Relaxed surfaces of Ni2Sb3 (P63/mmc)

Miller indices refer to the conventional cell with roughly a = 3.8 Å, c = 15.7 Å. A slab's termination, or an adsorbate's site, needn't be the most stable one. Unless it was free, the lattice is the bulk crystal's, which may come from another functional.

A (0001) slab (4 Ni and 6 Sb atoms), relaxed in r2SCAN:
10
Lattice="3.8435 0 0 -1.9218 3.3286 0 0 0 27.273" pbc="T T F"
Sb 0 2.219 7.113
Ni 0 0 8.467
Sb 1.922 1.11 9.69
Ni 0 0 11.07
Sb 0 2.219 12.396
Sb 1.922 1.11 14.877
Ni 0 0 16.203
Sb 0 2.219 17.583
Ni 0 0 18.806
Sb 1.922 1.11 20.16
